Relaxed structures: Fm-3m TiN(100) on I41/amd ThCl4(001)

8 cells of TiN(100) on 1 of ThCl4(001), with [010] along [010]; the film is strained by +0.4% and +0.4% in the plane and +0.1% along its normal. The learned potential PET-MAD placed the film on the substrate, for up to three pairs of terminations. DFT then relaxed up to 6 Å on each side of the interface, with the rest of the substrate held and the rest of the film rigid, and the same atoms of each slab alone.

The interface (40 Cl, 48 N, 10 Th and 48 Ti atoms), relaxed in r2SCAN+rVV10:
146
Lattice="8.5036 0 0 0 8.5036 0 0 0 44.8" pbc="T T F"
Cl 8.502 1.63 7.093
Cl 0.003 6.864 7.09
Cl 6.018 4.25 7.433
Cl 2.481 4.263 7.438
Th 8.501 4.249 8.052
Cl 2.672 0.003 8.822
Cl 5.839 8.494 8.822
Th 0.004 8.5 9.434
Cl 0.002 2.592 10.265
Cl 8.501 5.904 10.265
Cl 4.256 2.676 10.669
Cl 4.24 5.818 10.677
Th 4.254 -0.001 11.262
Cl 1.607 -0.001 11.874
Cl 6.9 0.002 11.874
Cl 1.587 4.252 12.582
Cl 6.916 4.252 12.582
Th 4.252 4.252 13.154
Cl 4.252 1.587 13.726
Cl 4.252 6.916 13.726
Cl 0 1.587 14.453
Cl 0 6.916 14.453
Th 0 4.252 15.025
Cl 2.664 4.252 15.597
Cl 5.839 4.252 15.597
Cl 2.664 0 16.325
Cl 5.839 0 16.325
Th 0 0 16.897
Cl 0 2.664 17.469
Cl 0 5.839 17.469
Cl 4.252 2.664 18.196
Cl 4.252 5.839 18.196
Th 4.252 0 18.768
Cl 1.587 0 19.34
Cl 6.916 0 19.34
Cl 1.626 4.25 19.942
Cl 6.884 4.251 19.943
Th 4.255 4.251 20.646
Cl 4.254 1.58 21.245
Cl 4.254 6.921 21.245
Cl 0.002 1.598 21.785
Cl 0.004 6.9 21.786
Th 0.005 4.249 22.263
Cl 2.659 4.25 23.049
Cl 5.856 4.25 23.052
Th 0.013 8.5 24.373
Cl 2.651 8.498 24.503
Cl 5.879 8.498 24.504
Cl 0.013 2.713 24.696
Cl 0.012 5.782 24.696
N 0.015 8.498 26.728
N 2.156 2.138 27.129
N 6.378 2.138 27.129
N 4.267 4.247 27.104
N 2.156 6.355 27.129
N 6.377 6.355 27.13
Ti 0.015 2.221 27.219
N 0.015 4.247 27.234
Ti 0.015 6.273 27.219
Ti 2.245 8.498 27.165
N 4.267 8.498 27.173
Ti 6.288 8.498 27.165
Ti 4.267 2.173 27.27
Ti 2.195 4.247 27.288
Ti 6.339 4.247 27.288
Ti 4.267 6.32 27.271
N 0.015 2.119 29.235
N 4.267 2.134 29.236
N 2.156 4.247 29.246
N 6.378 4.247 29.247
N 0.015 6.374 29.235
N 4.267 6.358 29.236
Ti 0.015 8.498 29.209
N 2.14 8.498 29.209
N 6.393 8.498 29.209
Ti 2.093 2.065 29.266
Ti 6.441 2.066 29.266
Ti 0.014 4.247 29.3
Ti 4.268 4.245 29.3
Ti 2.092 6.428 29.266
Ti 6.442 6.427 29.266
Ti 4.267 8.499 29.273
Ti 4.267 2.126 31.337
Ti 0.015 2.154 31.32
Ti 2.148 4.246 31.338
Ti 6.386 4.246 31.338
Ti 0.015 6.339 31.32
Ti 4.267 6.367 31.337
N 0.015 8.498 31.333
Ti 2.174 8.498 31.315
Ti 6.359 8.498 31.315
N 2.138 2.116 31.376
N 6.395 2.116 31.377
N 0.015 4.246 31.399
N 4.267 4.247 31.394
N 2.139 6.377 31.376
N 6.395 6.377 31.376
N 4.267 8.498 31.385
N 0.016 2.12 33.447
N 4.268 2.12 33.447
N 2.142 4.246 33.447
N 6.394 4.246 33.447
N 0.016 6.372 33.447
N 4.268 6.372 33.447
N 2.142 8.498 33.447
N 6.394 8.498 33.447
Ti 2.14 2.121 33.476
Ti 6.392 2.121 33.476
Ti 0.014 4.247 33.476
Ti 4.266 4.247 33.476
Ti 2.14 6.372 33.476
Ti 6.392 6.372 33.476
Ti 0.014 8.498 33.476
Ti 4.266 8.498 33.476
Ti 0.015 2.119 35.553
N 2.142 2.118 35.573
Ti 4.266 2.119 35.553
N 6.394 2.118 35.573
N 0.016 4.244 35.573
Ti 2.14 4.244 35.553
N 4.268 4.244 35.573
Ti 6.392 4.244 35.553
Ti 0.015 6.37 35.553
N 2.142 6.37 35.573
Ti 4.266 6.37 35.553
N 6.394 6.37 35.573
N 0.016 8.496 35.573
Ti 2.14 8.496 35.553
N 4.268 8.496 35.573
Ti 6.392 8.496 35.553
Ti 2.143 2.118 37.549
Ti 6.394 2.118 37.549
Ti 0.017 4.244 37.549
Ti 4.269 4.244 37.549
Ti 2.143 6.37 37.549
Ti 6.394 6.37 37.549
Ti 0.017 8.495 37.549
Ti 4.269 8.495 37.549
N 0.018 2.12 37.727
N 4.269 2.12 37.727
N 2.143 4.246 37.727
N 6.395 4.246 37.727
N 0.018 6.372 37.727
N 4.269 6.372 37.727
N 2.143 8.498 37.727
N 6.395 8.498 37.727

The strained slab of Fm-3m TiN(100) alone (48 N and 48 Ti atoms), relaxed in r2SCAN+rVV10:
96
Lattice="8.5036 0 0 0 8.5036 0 0 0 24" pbc="T T F"
N 2.145 2.123 6.686
N 6.397 2.122 6.686
N 0.019 4.248 6.686
N 4.271 4.248 6.686
N 2.145 6.374 6.686
N 6.397 6.374 6.686
N 0.019 8.5 6.686
N 4.271 8.5 6.686
Ti 0.019 2.123 6.846
Ti 4.271 2.123 6.846
Ti 2.145 4.249 6.846
Ti 6.396 4.249 6.846
Ti 0.019 6.374 6.846
Ti 4.271 6.374 6.846
Ti 2.145 8.5 6.846
Ti 6.396 8.5 6.846
N 0.019 2.123 8.818
N 4.271 2.123 8.818
N 2.145 4.248 8.818
N 6.397 4.249 8.818
N 0.019 6.374 8.818
N 4.271 6.375 8.818
N 2.145 8.5 8.818
N 6.396 8.5 8.818
Ti 2.145 2.122 8.873
Ti 6.397 2.123 8.873
Ti 0.018 4.248 8.873
Ti 4.271 4.248 8.873
Ti 2.144 6.375 8.873
Ti 6.397 6.374 8.873
Ti 0.019 8.501 8.873
Ti 4.27 8.501 8.873
Ti 0.019 2.123 10.926
Ti 4.271 2.123 10.927
Ti 2.146 4.249 10.927
Ti 6.396 4.248 10.926
Ti 0.02 6.375 10.926
Ti 4.27 6.374 10.927
Ti 2.145 8.5 10.927
Ti 6.397 8.501 10.927
N 2.145 2.123 10.975
N 6.397 2.123 10.975
N 0.019 4.249 10.975
N 4.271 4.249 10.975
N 2.145 6.375 10.975
N 6.396 6.375 10.975
N 0.019 8.501 10.975
N 4.271 8.501 10.975
N 0.02 2.122 13.042
N 4.272 2.122 13.042
N 2.146 4.248 13.042
N 6.398 4.248 13.042
N 0.02 6.374 13.042
N 4.272 6.374 13.042
N 2.146 8.5 13.042
N 6.398 8.5 13.042
Ti 2.144 2.123 13.071
Ti 6.396 2.123 13.071
Ti 0.018 4.249 13.071
Ti 4.27 4.249 13.071
Ti 2.144 6.375 13.071
Ti 6.396 6.375 13.071
Ti 0.018 8.501 13.071
Ti 4.27 8.501 13.071
Ti 0.019 2.121 15.149
Ti 4.271 2.121 15.149
Ti 2.145 4.247 15.149
Ti 6.396 4.247 15.149
Ti 0.019 6.373 15.149
Ti 4.271 6.373 15.149
Ti 2.145 8.499 15.149
Ti 6.396 8.499 15.149
N 2.146 2.121 15.169
N 6.398 2.121 15.169
N 0.02 4.247 15.169
N 4.272 4.247 15.169
N 2.146 6.372 15.169
N 6.398 6.372 15.169
N 0.02 8.498 15.169
N 4.272 8.498 15.169
Ti 2.147 2.12 17.145
Ti 6.399 2.12 17.145
Ti 0.021 4.246 17.145
Ti 4.273 4.246 17.145
Ti 2.147 6.372 17.145
Ti 6.399 6.372 17.145
Ti 0.021 8.498 17.145
Ti 4.273 8.498 17.145
N 0.022 2.123 17.322
N 4.273 2.123 17.322
N 2.147 4.249 17.322
N 6.399 4.249 17.322
N 0.022 6.375 17.322
N 4.273 6.375 17.322
N 2.147 8.5 17.322
N 6.399 8.5 17.322
